Relaxed point defects in SbAsNa2Li4 (I41/amd)

Each is one defect in a periodic cell, named by the atoms that it adds and removes. Nearby atoms may have rearranged, and its site needn't be the most stable one. Unless it was free, the lattice is the bulk crystal's, which may come from another functional.

Sb in place of one Na atom (As10Li40Na19Sb11, charge +1, atomic moments summing to 0.5 μB), loosely relaxed in r2SCAN:
80
Lattice="9.8986 3.2995 -6.6457 -3.2995 9.8986 -6.6457 9.8986 3.2995 6.6457" pbc="T T T"
Sb 6.595 13.178 -10.063
Sb 6.56 9.91 -9.985
As 9.822 13.141 -9.992
Li 4.91 8.106 -8.274
Li 8.253 8.115 -8.292
Li 11.533 11.647 -8.251
Li 11.535 14.709 -8.266
Li 5.014 11.733 -8.221
Li 8.166 11.721 -8.223
Na 0.001 9.884 -6.81
As 6.604 6.604 -6.672
Na 6.587 9.872 -6.69
As 13.191 13.19 -6.669
Na 9.915 6.611 -6.605
Sb 3.3 9.897 -6.629
Sb 9.887 9.892 -6.631
Na 3.3 6.593 -6.533
Na 9.871 13.181 -6.463
As 6.599 13.19 -6.396
Li 8.164 4.926 -5.062
Li 11.654 4.91 -5.057
Li -1.557 8.249 -5.067
Li 14.739 14.872 -5.066
Li 5.115 4.987 -5.041
Li 1.487 8.2 -5.041
Li 5.099 8.22 -4.959
Li 8.107 8.223 -4.999
Li 11.724 8.226 -5.024
Li 11.7 11.558 -4.973
Li 14.673 11.552 -5.023
Li 11.704 14.821 -5.026
Li 5.077 11.511 -4.924
Li 8.121 11.506 -4.926
Na 3.316 3.325 -3.43
Na 3.28 9.858 -3.43
Na 9.946 9.888 -3.429
Na 16.457 9.888 -3.425
As 6.677 3.338 -3.348
Sb 3.3 6.591 -3.326
Sb 9.939 6.573 -3.34
As 6.623 9.836 -3.312
As 13.198 9.892 -3.326
Na 6.599 13.192 -3.29
Sb 9.942 13.214 -3.315
Na 13.177 6.546 -3.206
Na -0.04 6.631 -3.206
Na 6.639 6.55 -3.201
Na 13.218 13.24 -3.206
Li 1.661 1.8 -1.718
Li 1.643 4.835 -1.686
Li 4.957 8.352 -1.686
Li 14.822 8.369 -1.677
Li 18.138 8.402 -1.714
Li 4.935 11.383 -1.717
Li 8.261 11.386 -1.716
Li 11.574 11.413 -1.678
Li 4.962 1.777 -1.619
Li 11.479 4.743 -1.587
Li 4.958 4.837 -1.602
Li 8.333 4.764 -1.582
Li 8.245 8.366 -1.648
Li 11.588 8.382 -1.626
Na 16.496 6.606 -0.166
Sb 6.599 13.191 -0.203
Na 3.298 6.595 -0.108
As 3.308 3.294 -0.022
Sb 6.611 6.59 0.014
Na 9.908 6.608 -0.049
Sb 13.198 6.584 0.016
Na 6.582 9.872 0.035
As 9.897 9.882 -0.025
Na 6.622 3.304 0.18
Li 4.794 1.659 1.622
Li 8.394 8.261 1.642
Li 4.798 4.932 1.674
Li 8.377 4.972 1.718
Li 11.42 4.977 1.72
Li 11.401 8.259 1.684
Sb 6.556 3.268 3.334
As 9.873 6.648 3.33

Sb in place of one Na atom (As10Li40Na19Sb11, charge -1, atomic moments summing to 0.5 μB), relaxed in r2SCAN:
80
Lattice="9.8986 3.2995 -6.6457 -3.2995 9.8986 -6.6457 9.8986 3.2995 6.6457" pbc="T T T"
Sb 6.612 12.885 -10.094
Sb 6.602 9.873 -9.981
As 10.285 13.214 -9.946
Li 4.859 11.778 -8.377
Li 8.342 11.779 -8.365
Li 4.911 8.135 -8.282
Li 8.305 8.112 -8.256
Li 11.651 11.727 -8.316
Li 11.655 14.701 -8.312
Na 0.043 9.923 -6.781
Na 6.604 9.989 -6.779
As 6.589 6.613 -6.684
Sb 3.326 9.915 -6.684
Sb 9.903 9.898 -6.638
As 13.222 13.216 -6.595
Na 9.903 6.503 -6.465
Na 3.295 6.601 -6.535
Na 9.941 13.22 -6.547
As 6.6 13.194 -6.443
Li 5.006 4.94 -4.962
Li 5.121 8.229 -5.01
Li 8.078 8.219 -5.012
Li 11.694 8.207 -4.99
Li 1.6 8.291 -4.966
Li 8.125 11.536 -4.958
Li 11.678 11.546 -4.977
Li 5.077 11.57 -4.987
Li 14.674 11.574 -5.011
Li -1.391 8.358 -4.923
Li 14.593 14.976 -4.92
Li 8.154 4.694 -4.793
Li 11.667 4.715 -4.816
Na 3.211 3.335 -3.454
Na 3.393 9.887 -3.456
Na 9.891 9.877 -3.429
Na 16.494 9.906 -3.429
As 6.223 3.312 -3.303
Sb 3.302 6.604 -3.319
Sb 9.897 6.577 -3.329
As 6.6 9.855 -3.317
As 13.188 9.909 -3.325
Na 6.597 13.186 -3.283
Sb 9.892 13.174 -3.322
Na 6.583 6.528 -3.195
Na 13.213 6.514 -3.217
Na 0.074 6.611 -3.204
Na 13.134 13.233 -3.219
Li 8.321 4.596 -1.817
Li 11.501 4.611 -1.818
Li 1.64 1.788 -1.683
Li 4.858 1.838 -1.672
Li 4.844 4.79 -1.664
Li 11.555 8.364 -1.65
Li 14.809 8.4 -1.694
Li 18.16 8.418 -1.708
Li 4.94 11.425 -1.659
Li 8.248 11.401 -1.688
Li 11.545 11.401 -1.669
Li 1.628 4.799 -1.618
Li 4.982 8.382 -1.644
Li 8.218 8.371 -1.633
Na 9.898 6.47 -0.163
Na 3.294 6.596 -0.106
Na 16.453 6.691 -0.131
As 3.268 3.288 0.047
Sb 6.592 6.61 0.018
Sb 13.166 6.597 -0.037
As 9.908 9.91 -0.013
Na 6.557 3.348 0.107
Na 6.59 9.964 0.14
Li 8.442 8.264 1.605
Li 11.386 8.252 1.612
Li 4.889 1.631 1.682
Li 11.418 4.941 1.672
Li 4.789 4.955 1.683
Li 8.381 4.97 1.699
Li 14.909 5.001 1.675
Sb 6.608 3.343 3.324
As 9.898 6.657 3.321
Sb 9.897 3.305 6.477

Sb in place of one Na atom (As10Li40Na19Sb11, charge -3, atomic moments summing to 0.5 μB), loosely relaxed in r2SCAN:
80
Lattice="9.8986 3.2995 -6.6457 -3.2995 9.8986 -6.6457 9.8986 3.2995 6.6457" pbc="T T T"
Sb 6.617 9.707 -9.95
Sb 6.604 13.178 -10.049
As 10.285 13.215 -9.947
Li 5.046 11.825 -8.44
Li 8.162 11.835 -8.438
Li 4.968 8.091 -8.308
Li 8.261 8.077 -8.302
Li 11.638 11.725 -8.315
Li 11.634 14.698 -8.315
Na -0.012 9.881 -6.756
Na 6.606 9.979 -6.78
Sb 3.337 9.902 -6.671
Sb 9.9 9.915 -6.653
As 6.592 6.567 -6.644
Na 9.871 13.198 -6.575
As 13.244 13.208 -6.615
Na 9.908 6.517 -6.485
Na 3.299 6.599 -6.534
As 6.601 13.195 -6.294
Li 5.035 4.914 -4.962
Li 5.126 8.218 -5.006
Li 8.103 8.249 -4.983
Li 11.675 8.247 -4.98
Li 1.567 8.288 -4.962
Li 14.727 11.544 -4.978
Li 11.718 11.588 -4.995
Li 11.642 14.862 -4.976
Li 8.113 11.539 -4.931
Li 5.087 11.556 -4.942
Li 14.793 15.053 -4.851
Li 8.21 4.739 -4.841
Li 11.592 4.736 -4.847
Li -1.588 8.443 -4.838
Na 3.224 3.319 -3.446
Na 16.466 9.848 -3.439
Na 3.379 9.877 -3.446
Na 9.933 9.947 -3.441
As 6.216 3.284 -3.304
Sb 3.306 6.599 -3.322
Sb 9.885 6.783 -3.309
As 6.573 9.825 -3.33
As 13.198 9.898 -3.331
Na 6.6 13.197 -3.329
Sb 9.951 13.164 -3.329
Na 6.602 6.529 -3.208
Na 13.166 6.524 -3.221
Na 0 6.66 -3.206
Na 13.231 13.268 -3.22
Li 8.344 4.654 -1.813
Li 11.448 4.661 -1.805
Li 1.624 1.763 -1.728
Li 4.87 1.804 -1.669
Li 4.866 4.768 -1.667
Li 8.237 8.417 -1.662
Li 11.533 8.408 -1.665
Li 14.808 8.363 -1.676
Li 18.185 8.38 -1.74
Li 4.976 11.433 -1.718
Li 8.217 11.425 -1.738
Li 11.583 11.432 -1.672
Li 1.616 4.818 -1.643
Li 4.993 8.384 -1.641
Na 9.891 6.515 -0.14
Na 3.303 6.599 -0.106
Na 16.513 6.63 -0.115
As 3.259 3.29 0.029
Sb 6.603 6.58 -0.01
Sb 13.164 6.596 -0.029
As 9.908 9.932 0.003
Na 6.635 3.305 0.077
Na 6.602 9.98 0.162
Li 11.374 8.272 1.638
Li 4.863 1.634 1.673
Li 4.785 4.912 1.651
Li 11.415 4.943 1.7
Li 8.391 4.956 1.715
Li 8.401 8.245 1.666
Sb 6.552 3.334 3.318
As 9.93 6.673 3.31
Sb 9.9 3.306 6.279

Sb in place of one Li atom (As10Li39Na20Sb11, charge +4), loosely relaxed in r2SCAN:
80
Lattice="9.8986 3.2995 -6.6457 -3.2995 9.8986 -6.6457 9.8986 3.2995 6.6457" pbc="T T T"
As 9.832 13.228 -10.052
Sb 6.587 9.898 -9.979
Na 6.426 13.067 -9.927
Li 8.196 8.17 -8.363
Li 4.958 8.1 -8.308
Li 11.598 14.747 -8.253
Li 4.895 11.622 -8.248
Li 8.173 11.654 -8.242
Li 11.713 11.567 -8.138
Na 0.132 9.716 -6.887
Na 6.566 9.894 -6.769
Na 9.73 6.731 -6.684
Sb 9.92 9.938 -6.663
As 6.596 13.188 -6.658
As 13.229 13.217 -6.659
Sb 9.913 3.349 -6.605
As 6.619 6.619 -6.623
Sb 3.293 9.87 -6.626
Na 3.344 6.568 -6.535
Na 9.906 13.2 -6.473
Li 1.542 8.155 -5.066
Li 8.085 8.326 -5.051
Li 5.081 4.956 -4.985
Li 8.014 4.966 -4.981
Sb 11.703 4.956 -4.991
Li -1.551 8.135 -5.004
Li 5.082 8.241 -5.012
Li 11.694 8.352 -4.956
Li 1.624 11.513 -4.971
Li 5.103 11.521 -4.987
Li 14.707 11.537 -4.955
Li 8.11 11.561 -5.005
Li 11.712 11.551 -4.973
Li 11.673 14.838 -4.962
Li 14.637 14.813 -4.911
Na 3.302 3.299 -3.489
Na 3.299 9.814 -3.459
Sb 9.931 6.555 -3.367
Na 16.532 9.927 -3.443
Na 9.884 9.952 -3.435
As 6.585 3.301 -3.309
Sb 3.283 6.589 -3.293
Na 6.606 6.701 -3.277
As 6.632 9.877 -3.293
As 13.23 9.873 -3.334
Na 6.613 13.186 -3.269
Sb 9.901 13.206 -3.313
Na -0.009 6.581 -3.213
Na 13.193 13.156 -3.192
Na 13.346 6.77 -3.07
Li 1.63 1.786 -1.772
Li 5.123 4.902 -1.826
Li 4.86 11.273 -1.768
Li 4.988 1.742 -1.698
Li 1.587 4.856 -1.718
Li 4.952 8.353 -1.653
Li 18.124 8.432 -1.701
Li 11.618 11.342 -1.716
Li 8.264 11.386 -1.693
Li 8.216 4.774 -1.619
Li 11.579 8.409 -1.622
Li 14.937 8.437 -1.595
Li 11.532 4.803 -1.546
Li 8.156 8.511 -1.536
Na 3.385 6.55 -0.057
Na 9.899 6.599 -0.052
Na 16.459 6.59 -0.079
Sb 6.619 6.564 -0.03
Sb 13.192 6.586 -0.001
As 9.883 9.863 -0.028
As 3.247 3.252 0.118
Na 6.655 3.289 0.131
Na 6.504 9.882 0.151
Li 8.415 4.941 1.672
Li 11.415 4.95 1.665
Li 8.388 8.249 1.669
Li 11.405 8.229 1.666
Li 4.893 4.981 1.752
As 9.892 6.602 3.344
Sb 6.665 3.27 3.362

Sb in place of one Li atom (As10Li39Na20Sb11, charge -2), relaxed in r2SCAN:
80
Lattice="9.8986 3.2995 -6.6457 -3.2995 9.8986 -6.6457 9.8986 3.2995 6.6457" pbc="T T T"
Sb 9.537 14.073 -10.94
Sb 6.598 9.906 -9.973
As 10.012 12.439 -9.033
Li 4.911 8.132 -8.356
Li 5.012 11.686 -8.365
Li 11.308 14.633 -8.366
Li 8.429 7.912 -8.083
Li 8.001 11.543 -8.073
Li 11.9 11.503 -8.008
Na -0.038 10.055 -7.029
As 6.518 6.612 -6.684
Na 6.543 9.717 -6.705
Sb 3.301 9.937 -6.736
Na 3.246 6.693 -6.513
Sb 9.903 9.809 -6.529
As 13.255 13.186 -6.533
Na 9.926 13.115 -6.38
Na 10.869 5.858 -5.833
Li 8.042 5.015 -5.135
Li 8.264 8.051 -5.125
Li -1.551 8.334 -5.094
Li 5.098 4.987 -5.024
Li 1.241 8.374 -4.957
Li 4.987 11.532 -5.027
Li 8.01 11.514 -5.007
Li 14.719 11.545 -4.968
Li 11.688 14.886 -4.992
Li 14.709 14.89 -5.001
Li 4.987 8.327 -4.931
Li 11.55 8.41 -4.864
Li 11.711 11.467 -4.945
Na 9.927 3.442 -3.612
Na 2.957 9.953 -3.519
As 6.654 3.338 -3.407
Na 3.277 3.385 -3.441
Sb 3.323 6.633 -3.364
As 6.515 9.938 -3.357
Na 9.702 9.932 -3.382
Na 16.564 9.965 -3.402
Sb 9.864 13.214 -3.373
Na 6.597 6.732 -3.267
As 13.178 9.915 -3.312
Na 13.216 13.217 -3.282
Sb 9.761 6.739 -3.198
Na 13.133 6.856 -3.206
Na -0.061 6.469 -3.092
Li 1.51 1.836 -1.869
Li 5.034 1.894 -1.788
Li 5.03 4.881 -1.835
Li 8.276 4.881 -1.751
Li 4.841 11.381 -1.766
Li 11.64 4.67 -1.693
Li 4.903 8.45 -1.704
Li 14.842 8.443 -1.651
Li 11.521 11.44 -1.696
Li 8.121 11.458 -1.679
Li 1.597 4.755 -1.572
Li 8.179 8.428 -1.606
Li 18.181 8.433 -1.613
Li 11.447 8.463 -1.616
As 3.473 3.466 -0.325
Na 16.428 6.531 -0.209
Sb 6.415 13.131 -0.185
Na 6.727 3.426 -0.059
Na 3.419 6.43 -0.085
Na 9.894 6.575 -0.107
As 9.818 3.318 0.038
Sb 13.172 6.623 -0.007
Sb 6.601 6.653 -0.004
As 9.851 9.963 -0.024
Na 6.496 9.942 0.112
Li 4.95 2.013 1.278
Li 4.893 4.963 1.624
Li 11.392 4.963 1.634
Li 8.375 8.324 1.606
Li 11.382 8.307 1.639
Li 8.348 4.988 1.657
As 9.881 6.637 3.23
Na 9.779 3.27 3.336
Sb 6.546 3.353 3.26

Sb in place of one Li atom (As10Li39Na20Sb11, charge +3, atomic moments summing to 0.5 μB), loosely relaxed in r2SCAN:
80
Lattice="9.8986 3.2995 -6.6457 -3.2995 9.8986 -6.6457 9.8986 3.2995 6.6457" pbc="T T T"
Sb 6.586 9.897 -9.976
As 9.896 13.161 -9.962
Na 6.445 13.08 -9.949
Li 8.202 8.16 -8.354
Li 4.958 8.104 -8.309
Li 4.9 11.628 -8.259
Li 11.586 14.724 -8.261
Li 11.668 11.594 -8.177
Li 8.192 11.654 -8.248
Na 0.119 9.721 -6.883
Na 6.576 9.898 -6.76
Na 9.741 6.713 -6.659
Sb 9.91 9.918 -6.653
As 6.594 13.187 -6.655
As 13.221 13.205 -6.654
Sb 9.882 3.31 -6.641
As 6.614 6.616 -6.626
Sb 3.294 9.874 -6.632
Na 3.342 6.571 -6.53
Na 9.904 13.192 -6.486
Li 5.087 4.95 -4.975
Sb 11.72 4.943 -4.99
Li 8.035 4.957 -4.979
Li -1.535 8.159 -4.994
Li 1.544 8.163 -5.037
Li 5.084 8.244 -5.001
Li 8.082 8.316 -5.023
Li 11.698 8.326 -4.972
Li 1.604 11.523 -4.973
Li 5.091 11.525 -4.983
Li 11.708 11.545 -4.983
Li 14.709 11.537 -4.964
Li 8.109 11.553 -4.996
Li 11.674 14.837 -4.969
Li 14.646 14.813 -4.935
Na 3.305 3.298 -3.461
Na 16.528 9.923 -3.451
Na 3.297 9.83 -3.445
Na 9.894 9.938 -3.431
As 6.595 3.296 -3.313
Sb 3.294 6.588 -3.301
Sb 9.894 6.596 -3.321
Na 6.599 6.677 -3.252
As 6.617 9.882 -3.3
As 13.225 9.877 -3.332
Na 6.601 13.189 -3.269
Sb 9.906 13.196 -3.32
Na -0.006 6.583 -3.21
Na 13.189 13.162 -3.204
Na 13.328 6.771 -3.073
Li 5.084 4.877 -1.783
Li 1.633 1.782 -1.748
Li 4.987 1.754 -1.697
Li 1.603 4.848 -1.708
Li 4.953 8.365 -1.654
Li 18.121 8.418 -1.7
Li 4.876 11.307 -1.748
Li 11.617 11.345 -1.71
Li 8.248 11.385 -1.696
Li 8.219 4.785 -1.622
Li 11.537 4.802 -1.569
Li 11.565 8.412 -1.613
Li 14.93 8.438 -1.602
Li 8.18 8.484 -1.562
Na 3.369 6.567 -0.08
Na 9.898 6.6 -0.053
Na 16.463 6.586 -0.085
As 3.315 3.32 0.018
Sb 6.618 6.581 -0.021
Sb 13.194 6.589 0.008
As 9.89 9.881 -0.017
Na 6.644 3.29 0.126
Na 6.528 9.888 0.136
Li 8.402 4.942 1.667
Li 11.417 4.949 1.668
Li 4.886 4.984 1.719
Li 11.409 8.234 1.671
Li 8.388 8.257 1.663
Sb 6.63 3.28 3.349
As 9.891 6.601 3.34

Sb in place of one Li atom (As10Li39Na20Sb11, charge -1, atomic moments summing to 0.5 μB), loosely relaxed in r2SCAN:
80
Lattice="9.8986 3.2995 -6.6457 -3.2995 9.8986 -6.6457 9.8986 3.2995 6.6457" pbc="T T T"
Sb 9.427 14.131 -11.057
Sb 6.594 9.909 -9.962
As 10.016 12.542 -9.153
Li 4.909 8.124 -8.347
Li 4.995 11.678 -8.345
Li 11.405 14.665 -8.283
Li 8.403 7.937 -8.106
Li 8.036 11.548 -8.081
Li 11.815 11.46 -8.027
Na -0.013 9.97 -7.073
As 6.532 6.607 -6.671
Na 6.537 9.731 -6.702
Sb 3.284 9.925 -6.709
As 13.224 13.184 -6.58
Na 3.244 6.671 -6.509
Sb 9.898 9.804 -6.548
Na 9.905 13.12 -6.421
Na 10.706 6.051 -5.985
Li 8.046 5.017 -5.084
Li 8.239 8.076 -5.11
Li -1.531 8.259 -5.075
Li 5.097 4.985 -5.015
Li 1.287 8.354 -4.967
Li 4.995 11.532 -5.023
Li 8.012 11.521 -5.005
Li 11.7 11.481 -4.959
Li 14.708 11.538 -4.966
Li 11.678 14.883 -5.002
Li 14.693 14.881 -5
Li 5.001 8.3 -4.945
Li 11.587 8.427 -4.864
Na 9.867 3.397 -3.545
Na 3.066 9.915 -3.469
As 6.646 3.33 -3.397
Na 3.291 3.377 -3.443
Sb 3.315 6.623 -3.359
As 6.511 9.934 -3.35
Na 9.708 9.931 -3.389
Na 16.553 9.952 -3.395
Sb 9.869 13.205 -3.396
Na 6.595 6.733 -3.262
As 13.187 9.923 -3.312
Na 13.201 13.212 -3.269
Sb 9.766 6.729 -3.208
Na 13.137 6.868 -3.191
Na -0.049 6.477 -3.103
Li 1.561 1.813 -1.87
Li 5.022 1.891 -1.78
Li 5.034 4.88 -1.825
Li 11.614 4.74 -1.684
Li 8.266 4.895 -1.74
Li 4.904 8.426 -1.692
Li 4.86 11.372 -1.737
Li 8.121 11.434 -1.686
Li 11.538 11.413 -1.716
Li 1.616 4.767 -1.601
Li 8.183 8.427 -1.605
Li 14.845 8.445 -1.638
Li 11.444 8.461 -1.614
Li 18.202 8.455 -1.589
As 3.473 3.47 -0.298
Na 16.453 6.574 -0.184
Na 6.73 3.435 -0.057
Na 3.42 6.437 -0.091
Na 9.888 6.585 -0.104
Sb 6.465 13.144 -0.127
As 9.831 3.316 0.021
Sb 13.171 6.623 -0.013
Sb 6.604 6.65 0.006
As 9.857 9.955 -0.016
Na 6.499 9.923 0.12
Li 4.972 1.989 1.252
Li 4.892 4.966 1.63
Li 11.393 4.963 1.637
Li 8.371 8.305 1.619
Li 11.381 8.293 1.644
Li 8.352 4.987 1.66
Sb 6.529 3.314 3.277
As 9.879 6.618 3.256
Na 9.787 3.275 3.351

Na in place of one As atom (As9Li40Na21Sb10, charge +4), relaxed in r2SCAN:
80
Lattice="9.8986 3.2995 -6.6457 -3.2995 9.8986 -6.6457 9.8986 3.2995 6.6457" pbc="T T T"
As 9.904 13.189 -9.961
Sb 6.59 9.958 -9.926
Li 8.543 11.443 -8.633
Li 4.635 11.458 -8.634
Li 4.864 8.148 -8.287
Li 8.258 8.097 -8.315
Li 11.533 11.605 -8.296
Li 11.573 14.724 -8.316
Na 6.588 9.734 -6.758
Na -0.033 9.912 -6.771
As 6.569 6.59 -6.653
Sb 3.317 9.96 -6.655
Na 6.629 13.174 -6.692
As 13.205 13.168 -6.653
Sb 9.835 9.915 -6.646
Na 3.298 6.598 -6.536
Na 9.879 6.562 -6.535
Na 10.062 13.187 -6.544
Li 8.084 4.948 -5.024
Li 5.105 4.968 -5.009
Li 11.698 4.968 -5.028
Li -1.487 8.243 -5.026
Li 1.49 8.229 -5.008
Li 8.123 8.227 -4.991
Li 11.696 8.233 -5.03
Li 5.005 8.26 -5.014
Li 11.646 11.464 -5.02
Li 14.699 11.561 -5.03
Li 14.698 14.829 -5.027
Li 11.696 14.856 -4.992
Li 8.329 11.235 -4.674
Li 4.852 11.268 -4.686
Na 9.898 3.299 -3.57
Na 0.115 6.431 -3.351
Na 13.329 6.764 -3.367
Na 13.067 13.031 -3.363
Sb 9.837 13.186 -3.378
As 6.591 3.308 -3.31
Na 3.455 3.409 -3.314
Sb 9.91 6.539 -3.283
Sb 3.299 6.596 -3.33
Na 6.484 6.76 -3.349
Na 3.141 9.784 -3.315
Na 10.063 9.774 -3.291
As 6.585 9.891 -3.347
As 13.196 9.897 -3.331
Na 16.335 10.02 -3.298
Li 7.961 5.05 -1.976
Li 11.866 5.036 -1.992
Li 4.926 1.778 -1.664
Li 8.236 8.395 -1.67
Li 1.648 1.809 -1.637
Li 1.668 4.79 -1.649
Li 4.96 4.886 -1.647
Li 11.632 8.348 -1.639
Li 4.928 8.407 -1.649
Li 14.861 8.396 -1.629
Li 18.128 8.397 -1.636
Li 4.945 11.384 -1.636
Li 8.264 11.401 -1.633
Li 11.533 11.398 -1.628
Na 3.298 6.599 -0.119
Na 16.529 6.585 -0.126
Na 9.907 6.753 -0.114
As 3.292 3.328 -0.006
Sb 13.181 6.535 -0.015
Sb 6.66 6.582 -0.003
As 9.927 9.903 -0.011
Sb 6.596 13.196 -0.007
Na 6.449 3.312 0.094
Na 6.613 9.93 0.112
Li 4.85 5.034 1.621
Li 11.488 8.229 1.628
Li 8.372 8.272 1.648
Li 4.802 1.638 1.652
Li 8.167 5.25 1.965
Li 11.641 5.23 1.959
Sb 6.656 3.307 3.268
As 9.904 6.603 3.295
Na 9.896 3.299 3.56

Na in place of one As atom (As9Li40Na21Sb10, charge +3, atomic moments summing to 0.3 μB), relaxed in r2SCAN:
80
Lattice="9.8986 3.2995 -6.6457 -3.2995 9.8986 -6.6457 9.8986 3.2995 6.6457" pbc="T T T"
Na 6.601 13.196 -10.203
As 9.908 13.19 -9.965
Sb 6.591 9.937 -9.935
Li 4.676 11.488 -8.595
Li 8.505 11.48 -8.593
Li 4.874 8.142 -8.283
Li 8.259 8.1 -8.31
Li 11.53 11.616 -8.29
Li 11.563 14.727 -8.307
Na 6.591 9.766 -6.768
Na -0.028 9.909 -6.757
Sb 3.315 9.956 -6.651
As 6.574 6.597 -6.647
Sb 9.837 9.914 -6.643
Na 6.601 13.197 -6.645
As 13.198 13.172 -6.645
Na 3.298 6.598 -6.533
Na 9.883 6.568 -6.536
Na 10.029 13.19 -6.533
Li 5.103 4.97 -5.006
Li 8.089 4.954 -5.013
Li 11.696 4.968 -5.018
Li -1.492 8.236 -5.015
Li 1.494 8.228 -5.004
Li 8.123 8.232 -4.987
Li 11.692 8.232 -5.026
Li 5.02 8.262 -5.004
Li 11.652 11.477 -5.011
Li 14.698 11.56 -5.021
Li 14.698 14.829 -5.014
Li 11.694 14.854 -4.985
Li 4.881 11.292 -4.702
Li 8.304 11.269 -4.695
Sb 9.851 13.187 -3.354
As 6.587 3.304 -3.317
Na 3.445 3.396 -3.334
Na 0.099 6.449 -3.319
Sb 3.298 6.596 -3.324
Sb 9.906 6.557 -3.291
Na 6.499 6.739 -3.316
Na 13.31 6.743 -3.341
Na 3.156 9.796 -3.328
Na 10.044 9.781 -3.311
As 6.589 9.887 -3.326
As 13.196 9.897 -3.325
Na 16.353 10.012 -3.311
Na 13.081 13.053 -3.334
Li 11.823 5.005 -1.953
Li 7.994 5.013 -1.942
Li 4.932 1.774 -1.657
Li 8.237 8.394 -1.663
Li 1.658 1.807 -1.634
Li 1.671 4.792 -1.643
Li 4.963 4.873 -1.641
Li 4.929 8.401 -1.641
Li 11.62 8.354 -1.636
Li 14.86 8.393 -1.625
Li 18.124 8.399 -1.633
Li 4.937 11.384 -1.633
Li 8.267 11.396 -1.631
Li 11.533 11.398 -1.623
Na 3.299 6.598 -0.114
Na 16.524 6.586 -0.112
Na 9.902 6.728 -0.119
As 3.298 3.322 0
Sb 13.181 6.539 -0.006
Sb 6.656 6.581 0.005
As 9.923 9.897 -0.001
Sb 6.595 13.195 -0.015
Na 6.468 3.303 0.121
Na 6.607 9.922 0.112
Li 4.844 5.023 1.636
Li 11.475 8.227 1.64
Li 4.802 1.634 1.664
Li 8.369 8.263 1.657
Li 8.188 5.218 1.947
Li 11.612 5.203 1.941
Sb 6.641 3.304 3.294
As 9.901 6.604 3.315
Na 9.895 3.299 3.556

Na in place of one Sb atom (As10Li40Na21Sb9, charge +4), relaxed in r2SCAN:
80
Lattice="9.8986 3.2995 -6.6457 -3.2995 9.8986 -6.6457 9.8986 3.2995 6.6457" pbc="T T T"
Sb 6.601 9.973 -10.062
As 9.856 13.198 -10.069
Na 6.599 13.196 -9.927
Li 4.943 8.113 -8.301
Li 8.237 8.148 -8.321
Li 4.933 11.674 -8.304
Li 8.282 11.694 -8.303
Li 11.534 11.682 -8.301
Li 11.522 14.702 -8.305
Na 6.609 9.954 -6.797
As 6.648 6.599 -6.655
Na 0.158 9.897 -6.711
Na 9.902 6.754 -6.588
Sb 3.342 9.889 -6.649
Sb 9.906 9.937 -6.645
As 6.6 13.197 -6.648
As 13.197 13.242 -6.638
Na 3.301 6.597 -6.538
Na 9.843 13.202 -6.5
Li 5.072 5.021 -5.004
Li 1.532 8.177 -5.005
Li 11.742 8.232 -5.009
Li 5.086 8.261 -4.994
Li 8.105 8.277 -4.991
Li 5.096 11.516 -4.993
Li 8.122 11.528 -4.991
Li 11.683 11.538 -4.994
Li 14.656 11.557 -5.009
Li 11.645 14.833 -4.977
Li 7.899 5.167 -4.803
Li 11.915 5.152 -4.8
Li -1.297 8.025 -4.806
Li 14.482 14.644 -4.796
Na 3.408 3.386 -3.541
Na 3.193 9.81 -3.539
Na 10.012 9.806 -3.532
Na 16.382 9.981 -3.536
As 6.643 3.301 -3.421
Sb 9.9 6.522 -3.417
Na 6.6 13.197 -3.376
Sb 3.302 6.601 -3.322
As 13.199 9.895 -3.325
As 6.601 9.939 -3.226
Sb 9.823 13.195 -3.234
Na 0.089 6.49 -3.11
Na 6.513 6.704 -3.112
Na 13.287 6.709 -3.114
Na 13.111 13.077 -3.118
Li 17.945 8.615 -1.852
Li 8.454 11.181 -1.852
Li 1.872 2 -1.848
Li 4.73 11.195 -1.845
Li 4.983 1.794 -1.665
Li 4.963 4.812 -1.657
Li 8.219 4.804 -1.659
Li 11.562 4.819 -1.656
Li 8.261 8.342 -1.67
Li 11.558 8.38 -1.654
Li 1.725 4.829 -1.645
Li 4.88 8.369 -1.645
Li 14.86 8.438 -1.64
Li 11.536 11.35 -1.64
Na 9.892 6.542 -0.15
Na 3.3 6.599 -0.108
Na 16.344 6.601 -0.06
As 3.303 3.251 0.002
Sb 6.593 6.556 -0.005
Sb 13.16 6.601 -0.007
As 9.854 9.893 -0.009
Na 6.656 3.292 0.143
Na 6.598 9.741 0.056
Li 4.853 1.658 1.666
Li 4.817 4.954 1.65
Li 8.377 4.961 1.65
Li 11.406 4.98 1.653
Li 8.395 8.217 1.659
Li 11.414 8.232 1.652
Sb 6.678 3.3 3.413
As 9.901 6.554 3.417
Na 9.901 3.3 6.641
